Relaxed structures from a DFT study of a neutral Ge atom on Si's site in clean Si(001)-2×1

They can include metastable forms and reference structures, such as a clean host or a free molecule. Learned potentials proposed many of the starting structures, and made any amorphous part.

A slab (GeH32Si223), relaxed in r2SCAN+rVV10 with the first 64 atoms held:
256
Lattice="15.3748 0 0 0 15.3748 0 0 0 32.5" pbc="T T F"
H 1.133 1.922 6
H 2.711 1.922 6
H 4.977 1.922 6
H 6.554 1.922 6
H 8.82 1.922 6
H 10.398 1.922 6
H 12.664 1.922 6
H 14.242 1.922 6
H 1.133 5.766 6
H 2.711 5.766 6
H 4.977 5.766 6
H 6.554 5.766 6
H 8.82 5.766 6
H 10.398 5.766 6
H 12.664 5.766 6
H 14.242 5.766 6
H 1.133 9.609 6
H 2.711 9.609 6
H 4.977 9.609 6
H 6.554 9.609 6
H 8.82 9.609 6
H 10.398 9.609 6
H 12.664 9.609 6
H 14.242 9.609 6
H 1.133 13.453 6
H 2.711 13.453 6
H 4.977 13.453 6
H 6.554 13.453 6
H 8.82 13.453 6
H 10.398 13.453 6
H 12.664 13.453 6
H 14.242 13.453 6
Si 0 1.922 6.968
Si 3.844 1.922 6.968
Si 7.687 1.922 6.968
Si 11.531 1.922 6.968
Si 0 5.766 6.968
Si 3.844 5.766 6.968
Si 7.687 5.766 6.968
Si 11.531 5.766 6.968
Si 0 9.609 6.968
Si 3.844 9.609 6.968
Si 7.687 9.609 6.968
Si 11.531 9.609 6.968
Si 0 13.453 6.968
Si 3.844 13.453 6.968
Si 7.687 13.453 6.968
Si 11.531 13.453 6.968
Si 0 0 8.327
Si 3.844 0 8.327
Si 7.687 0 8.327
Si 11.531 0 8.327
Si 0 3.844 8.327
Si 3.844 3.844 8.327
Si 7.687 3.844 8.327
Si 11.531 3.844 8.327
Si 0 7.687 8.327
Si 3.844 7.687 8.327
Si 7.687 7.687 8.327
Si 11.531 7.687 8.327
Si 0 11.531 8.327
Si 3.844 11.531 8.327
Si 7.687 11.531 8.327
Si 11.531 11.531 8.327
Si 1.922 0 9.68
Si 5.765 0 9.688
Si 9.609 0 9.68
Si 13.453 0 9.687
Si 1.922 3.844 9.681
Si 5.766 3.844 9.688
Si 9.61 3.844 9.681
Si 13.453 3.844 9.688
Si 1.922 7.687 9.681
Si 5.765 7.687 9.688
Si 9.609 7.687 9.681
Si 13.453 7.688 9.688
Si 1.922 11.531 9.681
Si 5.766 11.531 9.688
Si 9.61 11.531 9.681
Si 13.453 11.531 9.688
Si 1.922 1.922 11.036
Si 5.766 1.922 11.05
Si 9.609 1.922 11.036
Si 13.453 1.921 11.049
Si 1.922 5.765 11.036
Si 5.766 5.766 11.05
Si 9.609 5.766 11.036
Si 13.453 5.766 11.049
Si 1.922 9.609 11.036
Si 5.766 9.609 11.05
Si 9.609 9.609 11.036
Si 13.453 9.609 11.049
Si 1.922 13.453 11.036
Si 5.766 13.453 11.05
Si 9.609 13.453 11.036
Si 13.453 13.454 11.049
Si 0.008 1.921 12.401
Si 3.835 1.922 12.401
Si 7.696 1.922 12.402
Si 11.523 1.921 12.401
Si 0.008 5.765 12.401
Si 3.836 5.766 12.401
Si 7.696 5.765 12.402
Si 11.523 5.766 12.401
Si 0.008 9.609 12.401
Si 3.835 9.609 12.401
Si 7.696 9.609 12.401
Si 11.523 9.609 12.401
Si 0.008 13.453 12.401
Si 3.836 13.454 12.402
Si 7.696 13.453 12.402
Si 11.524 13.454 12.401
Si 0.017 0 13.76
Si 3.835 0 13.762
Si 7.705 0 13.761
Si 11.523 0 13.762
Si 0.007 3.842 13.76
Si 3.827 3.844 13.76
Si 7.696 3.843 13.761
Si 11.516 3.843 13.759
Si 0.017 7.687 13.759
Si 3.835 7.688 13.761
Si 7.705 7.687 13.76
Si 11.523 7.688 13.761
Si 0.007 11.532 13.759
Si 3.827 11.532 13.76
Si 7.697 11.531 13.761
Si 11.516 11.533 13.758
Si 1.926 0 15.147
Si 5.771 0 15.093
Si 9.614 0 15.147
Si 13.459 0 15.094
Si 1.916 3.842 15.144
Si 5.76 3.844 15.092
Si 9.607 3.842 15.144
Si 13.447 3.843 15.093
Si 1.925 7.687 15.146
Si 5.771 7.687 15.092
Si 9.615 7.687 15.146
Si 13.459 7.688 15.093
Si 1.915 11.533 15.144
Si 5.76 11.531 15.092
Si 9.607 11.533 15.144
Si 13.447 11.531 15.093
Si 5.766 1.922 16.441
Si 13.453 1.922 16.442
Si 5.765 5.766 16.44
Si 13.453 5.766 16.441
Si 5.766 9.609 16.44
Si 13.453 9.609 16.441
Si 5.766 13.453 16.441
Si 13.453 13.453 16.442
Si 1.921 1.922 16.518
Si 9.61 1.922 16.518
Si 1.918 5.763 16.513
Si 9.613 5.763 16.513
Si 1.918 9.612 16.513
Si 9.613 9.612 16.514
Si 1.921 13.453 16.517
Si 9.61 13.453 16.517
Si 3.883 1.922 17.839
Si 7.648 1.923 17.838
Si 11.571 1.921 17.839
Si 15.335 1.923 17.84
Si 3.879 5.762 17.832
Si 7.652 5.761 17.832
Si 11.572 5.766 17.839
Si 15.335 5.766 17.839
Si 3.879 9.613 17.832
Si 7.652 9.614 17.832
Si 11.572 9.608 17.839
Si 15.335 9.61 17.84
Si 3.883 13.453 17.838
Si 7.648 13.452 17.838
Si 11.571 13.452 17.839
Si 15.335 13.452 17.839
Si 3.877 0 19.199
Si 7.603 0 19.196
Si 11.565 -0.001 19.2
Si 15.29 0 19.196
Si 3.928 3.844 19.196
Si 7.656 3.844 19.199
Si 11.618 3.844 19.197
Si 15.341 3.845 19.201
Si 3.849 7.688 19.178
Si 7.628 7.687 19.175
Si 11.568 7.687 19.201
Si 15.287 7.688 19.198
Si 3.928 11.531 19.196
Si 7.656 11.531 19.199
Si 11.617 11.53 19.197
Si 15.341 11.531 19.2
Si 1.889 0.001 20.434
Si 1.955 3.845 20.435
Si 9.643 3.843 20.434
Si 1.883 7.689 20.437
Si 9.582 7.686 20.434
Si 1.955 11.533 20.434
Si 9.644 11.53 20.434
Si 9.576 15.373 20.434
Si 5.735 0 20.674
Si 13.423 -0.001 20.673
Si 5.796 3.838 20.673
Si 13.483 3.844 20.676
Ge 5.733 7.688 20.678
Si 13.423 7.687 20.676
Si 5.796 11.538 20.673
Si 13.483 11.531 20.676
Si 1.922 1.923 21.768
Si 9.609 1.92 21.766
Si 1.925 5.766 21.771
Si 9.607 5.763 21.769
Si 1.924 9.613 21.77
Si 9.606 9.608 21.769
Si 1.922 13.455 21.769
Si 9.609 13.451 21.768
Si 5.765 1.92 22.076
Si 13.453 1.92 22.077
Si 5.766 5.736 22.1
Si 13.453 5.766 22.081
Si 5.766 9.64 22.099
Si 13.453 9.608 22.081
Si 5.766 13.456 22.077
Si 13.453 13.454 22.077
Si 0.112 1.813 23.315
Si 7.8 1.817 23.313
Si 3.732 2.03 23.314
Si 11.42 2.027 23.313
Si 3.73 5.648 23.326
Si 11.417 5.66 23.317
Si 0.113 5.87 23.317
Si 7.801 5.867 23.324
Si 0.113 9.502 23.317
Si 7.801 9.511 23.322
Si 3.729 9.727 23.324
Si 11.417 9.714 23.317
Si 3.733 13.344 23.316
Si 11.42 13.348 23.315
Si 0.112 13.56 23.315
Si 7.799 13.559 23.316
Si 2.853 0 24.049
Si 10.529 0 24.049
Si 0.992 3.839 24.055
Si 8.689 3.841 24.058
Si 2.865 7.687 24.055
Si 10.526 7.688 24.053
Si 0.991 11.533 24.056
Si 8.689 11.536 24.061
Si 0.634 -0.001 24.772
Si 8.309 0.002 24.772
Si 3.21 3.836 24.783
Si 10.911 3.841 24.774
Si 0.643 7.686 24.768
Si 8.305 7.689 24.777
Si 3.211 11.537 24.783
Si 10.912 11.533 24.774

A slab (GeH32Si223), relaxed in r2SCAN+rVV10 with the first 64 atoms held:
256
Lattice="15.3748 0 0 0 15.3748 0 0 0 32.5" pbc="T T F"
H 1.133 1.922 6
H 2.711 1.922 6
H 4.977 1.922 6
H 6.554 1.922 6
H 8.82 1.922 6
H 10.398 1.922 6
H 12.664 1.922 6
H 14.242 1.922 6
H 1.133 5.766 6
H 2.711 5.766 6
H 4.977 5.766 6
H 6.554 5.766 6
H 8.82 5.766 6
H 10.398 5.766 6
H 12.664 5.766 6
H 14.242 5.766 6
H 1.133 9.609 6
H 2.711 9.609 6
H 4.977 9.609 6
H 6.554 9.609 6
H 8.82 9.609 6
H 10.398 9.609 6
H 12.664 9.609 6
H 14.242 9.609 6
H 1.133 13.453 6
H 2.711 13.453 6
H 4.977 13.453 6
H 6.554 13.453 6
H 8.82 13.453 6
H 10.398 13.453 6
H 12.664 13.453 6
H 14.242 13.453 6
Si 0 1.922 6.968
Si 3.844 1.922 6.968
Si 7.687 1.922 6.968
Si 11.531 1.922 6.968
Si 0 5.766 6.968
Si 3.844 5.766 6.968
Si 7.687 5.766 6.968
Si 11.531 5.766 6.968
Si 0 9.609 6.968
Si 3.844 9.609 6.968
Si 7.687 9.609 6.968
Si 11.531 9.609 6.968
Si 0 13.453 6.968
Si 3.844 13.453 6.968
Si 7.687 13.453 6.968
Si 11.531 13.453 6.968
Si 0 0 8.327
Si 3.844 0 8.327
Si 7.687 0 8.327
Si 11.531 0 8.327
Si 0 3.844 8.327
Si 3.844 3.844 8.327
Si 7.687 3.844 8.327
Si 11.531 3.844 8.327
Si 0 7.687 8.327
Si 3.844 7.687 8.327
Si 7.687 7.687 8.327
Si 11.531 7.687 8.327
Si 0 11.531 8.327
Si 3.844 11.531 8.327
Si 7.687 11.531 8.327
Si 11.531 11.531 8.327
Si 1.922 0 9.679
Si 5.766 0 9.688
Si 9.61 0 9.68
Si 13.453 0 9.688
Si 1.922 3.844 9.68
Si 5.765 3.844 9.688
Si 9.609 3.844 9.681
Si 13.453 3.844 9.688
Si 1.922 7.687 9.68
Si 5.766 7.687 9.688
Si 9.61 7.687 9.681
Si 13.453 7.687 9.688
Si 1.922 11.531 9.68
Si 5.765 11.531 9.688
Si 9.609 11.531 9.681
Si 13.453 11.531 9.688
Si 1.922 1.921 11.035
Si 5.766 1.922 11.05
Si 9.609 1.922 11.036
Si 13.453 1.922 11.05
Si 1.922 5.766 11.035
Si 5.766 5.765 11.05
Si 9.609 5.766 11.036
Si 13.453 5.765 11.05
Si 1.922 9.609 11.035
Si 5.766 9.609 11.05
Si 9.609 9.609 11.036
Si 13.453 9.609 11.05
Si 1.922 13.454 11.035
Si 9.609 13.453 11.036
Si 5.766 13.453 11.05
Si 13.453 13.453 11.05
Si 0.009 1.92 12.4
Si 3.835 1.921 12.401
Si 7.696 1.921 12.402
Si 11.523 1.922 12.402
Si 0.009 5.765 12.401
Si 3.835 5.766 12.401
Si 7.696 5.765 12.402
Si 11.523 5.765 12.402
Si 0.009 9.609 12.401
Si 3.835 9.61 12.401
Si 7.696 9.609 12.402
Si 11.523 9.61 12.401
Si 0.009 13.454 12.4
Si 3.835 13.454 12.401
Si 7.696 13.453 12.402
Si 11.522 13.453 12.402
Si 0.009 0 13.762
Si 3.827 0 13.76
Si 7.696 0 13.762
Si 11.514 0 13.761
Si 0.019 3.842 13.758
Si 3.834 3.843 13.759
Si 7.705 3.843 13.76
Si 11.522 3.844 13.761
Si 0.009 7.687 13.761
Si 3.826 7.688 13.76
Si 7.696 7.687 13.761
Si 11.514 7.688 13.76
Si 0.019 11.532 13.758
Si 3.834 11.532 13.759
Si 7.705 11.531 13.76
Si 11.522 11.531 13.761
Si 1.917 0 15.147
Si 5.76 0 15.093
Si 9.605 0 15.148
Si 13.447 0 15.093
Si 1.926 3.843 15.146
Si 5.77 3.842 15.09
Si 9.614 3.844 15.148
Si 13.461 3.841 15.09
Si 1.918 7.688 15.147
Si 5.759 7.687 15.092
Si 9.605 7.687 15.146
Si 13.448 7.687 15.092
Si 1.926 11.531 15.146
Si 5.77 11.532 15.09
Si 9.614 11.53 15.148
Si 13.461 11.533 15.089
Si 5.765 1.923 16.441
Si 13.452 1.922 16.441
Si 5.763 5.763 16.437
Si 13.456 5.763 16.436
Si 5.763 9.612 16.438
Si 13.456 9.612 16.436
Si 5.765 13.452 16.44
Si 13.452 13.453 16.441
Si 1.922 1.922 16.518
Si 9.609 1.922 16.518
Si 1.922 5.765 16.517
Si 9.61 5.767 16.518
Si 1.922 9.61 16.517
Si 9.609 9.608 16.518
Si 1.922 13.453 16.518
Si 9.609 13.452 16.518
Si 3.883 1.923 17.839
Si 7.647 1.923 17.838
Si 11.57 1.923 17.839
Si 15.335 1.922 17.838
Si 3.884 5.764 17.838
Si 7.644 5.764 17.834
Si 11.576 5.761 17.833
Si 15.335 5.767 17.838
Si 3.883 9.61 17.839
Si 7.644 9.611 17.835
Si 11.576 9.613 17.833
Si 15.335 9.61 17.838
Si 3.883 13.452 17.838
Si 7.647 13.453 17.838
Si 11.57 13.451 17.839
Si 15.334 13.454 17.838
Si 3.928 0 19.195
Si 7.651 0 19.197
Si 11.615 -0.001 19.195
Si 15.341 0 19.199
Si 3.877 3.844 19.2
Si 7.602 3.845 19.197
Si 11.564 3.845 19.201
Si 15.289 3.845 19.195
Si 3.927 7.687 19.196
Si 7.629 7.687 19.185
Si 11.648 7.687 19.177
Si 15.345 7.688 19.199
Si 3.877 11.531 19.2
Si 7.601 11.53 19.197
Si 11.564 11.529 19.201
Si 15.289 11.531 19.195
Si 1.954 0.001 20.433
Si 9.639 -0.001 20.43
Si 1.888 3.846 20.433
Si 9.575 3.837 20.437
Si 1.956 7.689 20.433
Ge 9.649 7.686 20.436
Si 1.888 11.533 20.433
Si 9.575 11.536 20.436
Si 5.795 0.001 20.673
Si 13.482 0 20.672
Si 5.735 3.844 20.675
Si 13.423 3.844 20.674
Si 5.79 7.687 20.676
Si 13.491 7.688 20.675
Si 5.735 11.531 20.675
Si 13.423 11.531 20.674
Si 1.921 1.924 21.766
Si 9.608 1.915 21.765
Si 9.609 5.736 21.797
Si 1.921 5.767 21.766
Si 1.921 9.612 21.766
Si 9.608 9.636 21.796
Si 1.92 13.455 21.768
Si 9.607 13.458 21.764
Si 5.766 1.922 22.077
Si 13.452 1.921 22.075
Si 5.766 5.764 22.08
Si 13.453 5.765 22.078
Si 5.765 9.61 22.079
Si 13.453 9.61 22.078
Si 5.765 13.453 22.076
Si 13.451 13.453 22.077
Si 3.732 1.815 23.314
Si 11.417 1.816 23.309
Si 0.111 2.026 23.312
Si 7.799 2.029 23.314
Si 0.112 5.656 23.314
Si 7.793 5.655 23.33
Si 3.731 5.872 23.314
Si 11.428 5.872 23.333
Si 3.731 9.503 23.314
Si 11.427 9.508 23.331
Si 0.112 9.716 23.314
Si 7.793 9.718 23.328
Si 0.109 13.343 23.316
Si 7.799 13.346 23.313
Si 3.732 13.561 23.314
Si 11.416 13.562 23.31
Si 8.683 0 24.046
Si 2.845 3.843 24.049
Si 0.993 7.685 24.049
Si 2.848 11.532 24.05
Si 0.993 15.372 24.049
Si 10.542 3.846 24.058
Si 8.679 7.687 24.058
Si 10.536 11.534 24.056
Si 3.214 0 24.772
Si 10.903 0.002 24.771
Si 0.625 3.841 24.773
Si 8.318 3.837 24.781
Si 3.213 7.687 24.771
Si 10.9 7.69 24.778
Si 0.628 11.529 24.775
Si 8.314 11.538 24.78

A slab (GeH32Si223), relaxed in r2SCAN+rVV10 with the first 64 atoms held:
256
Lattice="15.3748 0 0 0 15.3748 0 0 0 32.5" pbc="T T F"
H 1.133 1.922 6
H 2.711 1.922 6
H 4.977 1.922 6
H 6.554 1.922 6
H 8.82 1.922 6
H 10.398 1.922 6
H 12.664 1.922 6
H 14.242 1.922 6
H 1.133 5.766 6
H 2.711 5.766 6
H 4.977 5.766 6
H 6.554 5.766 6
H 8.82 5.766 6
H 10.398 5.766 6
H 12.664 5.766 6
H 14.242 5.766 6
H 1.133 9.609 6
H 2.711 9.609 6
H 4.977 9.609 6
H 6.554 9.609 6
H 8.82 9.609 6
H 10.398 9.609 6
H 12.664 9.609 6
H 14.242 9.609 6
H 1.133 13.453 6
H 2.711 13.453 6
H 4.977 13.453 6
H 6.554 13.453 6
H 8.82 13.453 6
H 10.398 13.453 6
H 12.664 13.453 6
H 14.242 13.453 6
Si 0 1.922 6.968
Si 3.844 1.922 6.968
Si 7.687 1.922 6.968
Si 11.531 1.922 6.968
Si 0 5.766 6.968
Si 3.844 5.766 6.968
Si 7.687 5.766 6.968
Si 11.531 5.766 6.968
Si 0 9.609 6.968
Si 3.844 9.609 6.968
Si 7.687 9.609 6.968
Si 11.531 9.609 6.968
Si 0 13.453 6.968
Si 3.844 13.453 6.968
Si 7.687 13.453 6.968
Si 11.531 13.453 6.968
Si 0 0 8.327
Si 3.844 0 8.327
Si 7.687 0 8.327
Si 11.531 0 8.327
Si 0 3.844 8.327
Si 3.844 3.844 8.327
Si 7.687 3.844 8.327
Si 11.531 3.844 8.327
Si 0 7.687 8.327
Si 3.844 7.687 8.327
Si 7.687 7.687 8.327
Si 11.531 7.687 8.327
Si 0 11.531 8.327
Si 3.844 11.531 8.327
Si 7.687 11.531 8.327
Si 11.531 11.531 8.327
Si 1.922 0 9.679
Si 5.766 0 9.688
Si 9.609 0 9.68
Si 13.453 0 9.688
Si 1.922 3.844 9.68
Si 5.766 3.844 9.688
Si 9.61 3.844 9.681
Si 13.453 3.844 9.688
Si 1.922 7.687 9.68
Si 5.765 7.688 9.688
Si 9.609 7.687 9.681
Si 13.453 7.687 9.688
Si 1.922 11.531 9.68
Si 5.766 11.531 9.688
Si 9.61 11.531 9.681
Si 13.453 11.531 9.688
Si 1.922 1.921 11.035
Si 5.766 1.922 11.05
Si 9.609 1.922 11.036
Si 1.922 5.766 11.035
Si 5.766 5.766 11.05
Si 9.609 5.766 11.036
Si 13.453 5.765 11.05
Si 1.922 9.609 11.035
Si 5.766 9.609 11.05
Si 9.609 9.609 11.036
Si 13.453 9.609 11.05
Si 1.922 13.454 11.035
Si 5.766 13.453 11.05
Si 9.609 13.453 11.036
Si 13.453 13.453 11.05
Si 13.453 1.922 11.05
Si 0.009 1.921 12.401
Si 3.835 1.921 12.4
Si 7.696 1.922 12.402
Si 11.522 1.922 12.402
Si 0.009 5.765 12.401
Si 3.835 5.766 12.401
Si 7.696 5.765 12.401
Si 11.523 5.766 12.402
Si 0.009 9.609 12.401
Si 3.835 9.609 12.401
Si 7.696 9.609 12.402
Si 11.523 9.609 12.402
Si 0.009 13.453 12.401
Si 3.835 13.455 12.4
Si 7.696 13.452 12.402
Si 11.522 13.454 12.402
Si 0.017 0 13.761
Si 3.835 0 13.762
Si 7.705 0 13.761
Si 11.522 0 13.762
Si 0.01 3.843 13.76
Si 3.825 3.843 13.758
Si 7.697 3.843 13.761
Si 11.514 3.844 13.76
Si 0.017 7.687 13.76
Si 3.834 7.688 13.761
Si 7.704 7.687 13.76
Si 11.523 7.688 13.761
Si 0.01 11.532 13.759
Si 3.825 11.533 13.758
Si 7.697 11.531 13.761
Si 11.514 11.531 13.76
Si 1.927 0 15.147
Si 5.772 0 15.094
Si 9.613 0 15.148
Si 13.459 0 15.094
Si 1.918 3.843 15.147
Si 5.758 3.841 15.089
Si 9.605 3.845 15.148
Si 13.449 3.842 15.09
Si 1.926 7.687 15.147
Si 5.771 7.687 15.092
Si 9.614 7.687 15.147
Si 13.459 7.688 15.092
Si 1.917 11.531 15.147
Si 5.758 11.533 15.089
Si 9.605 11.53 15.148
Si 13.449 11.533 15.09
Si 5.766 1.922 16.441
Si 13.453 1.923 16.44
Si 5.763 5.762 16.436
Si 13.455 5.763 16.438
Si 5.762 9.612 16.436
Si 13.456 9.612 16.437
Si 5.766 13.453 16.441
Si 13.454 13.452 16.441
Si 1.922 1.922 16.518
Si 9.61 1.922 16.518
Si 1.921 5.765 16.517
Si 9.609 5.767 16.519
Si 1.921 9.61 16.517
Si 9.61 9.608 16.519
Si 1.922 13.453 16.518
Si 9.61 13.452 16.518
Si 3.884 1.921 17.839
Si 7.648 1.924 17.839
Si 11.572 1.922 17.838
Si 15.335 1.923 17.838
Si 3.884 5.765 17.838
Si 7.643 5.762 17.834
Si 11.575 5.764 17.835
Si 15.335 5.766 17.838
Si 3.883 9.609 17.837
Si 7.643 9.613 17.833
Si 11.575 9.611 17.835
Si 15.335 9.611 17.839
Si 3.884 13.453 17.839
Si 7.648 13.452 17.839
Si 11.572 13.451 17.839
Si 15.335 13.452 17.839
Si 3.878 0 19.2
Si 7.604 0 19.196
Si 11.567 0 19.196
Si 15.29 0.001 19.195
Si 3.929 3.844 19.196
Si 7.655 3.845 19.202
Si 11.616 3.845 19.197
Si 15.341 3.844 19.199
Si 3.873 7.687 19.198
Si 7.572 7.688 19.177
Si 11.59 7.687 19.186
Si 15.291 7.688 19.196
Si 3.928 11.53 19.196
Si 7.655 11.53 19.2
Si 11.617 11.529 19.198
Si 15.341 11.531 19.201
Si 1.89 0.001 20.433
Si 9.58 -0.001 20.429
Si 1.955 3.844 20.433
Si 9.643 3.837 20.437
Si 1.888 7.687 20.432
Ge 9.57 7.688 20.438
Si 1.955 11.53 20.434
Si 9.643 11.537 20.435
Si 5.736 0.001 20.674
Si 13.423 -0.002 20.673
Si 5.796 3.843 20.675
Si 13.484 3.845 20.674
Si 5.728 7.686 20.674
Si 13.429 7.689 20.677
Si 5.796 11.532 20.674
Si 13.484 11.53 20.676
Si 1.921 1.923 21.767
Si 9.612 1.915 21.764
Si 9.61 5.737 21.797
Si 1.922 5.766 21.765
Si 1.924 9.607 21.766
Si 9.608 9.639 21.797
Si 1.923 13.453 21.767
Si 9.61 13.458 21.763
Si 5.766 1.921 22.079
Si 13.453 1.922 22.075
Si 5.764 5.766 22.079
Si 13.454 5.764 22.079
Si 5.765 9.61 22.076
Si 13.453 9.61 22.082
Si 5.768 13.453 22.076
Si 13.452 13.454 22.077
Si 0.112 1.815 23.314
Si 7.803 1.812 23.31
Si 3.732 2.031 23.313
Si 11.42 2.028 23.314
Si 3.729 5.659 23.315
Si 11.427 5.659 23.329
Si 0.114 5.873 23.314
Si 7.79 5.866 23.333
Si 0.113 9.5 23.313
Si 7.79 9.507 23.334
Si 3.731 9.715 23.316
Si 11.425 9.721 23.329
Si 3.734 13.349 23.314
Si 11.417 13.345 23.313
Si 0.111 13.558 23.313
Si 7.804 13.56 23.31
Si 2.848 0.002 24.047
Si 10.537 0 24.049
Si 0.996 11.53 24.045
Si 0.994 3.843 24.054
Si 8.68 3.842 24.056
Si 2.849 7.687 24.057
Si 10.541 7.689 24.056
Si 8.677 11.531 24.065
Si 0.628 -0.001 24.769
Si 8.316 -0.001 24.772
Si 3.215 3.844 24.774
Si 10.902 3.838 24.776
Si 0.627 7.686 24.775
Si 8.321 7.686 24.774
Si 3.215 11.532 24.768
Si 10.903 11.539 24.783
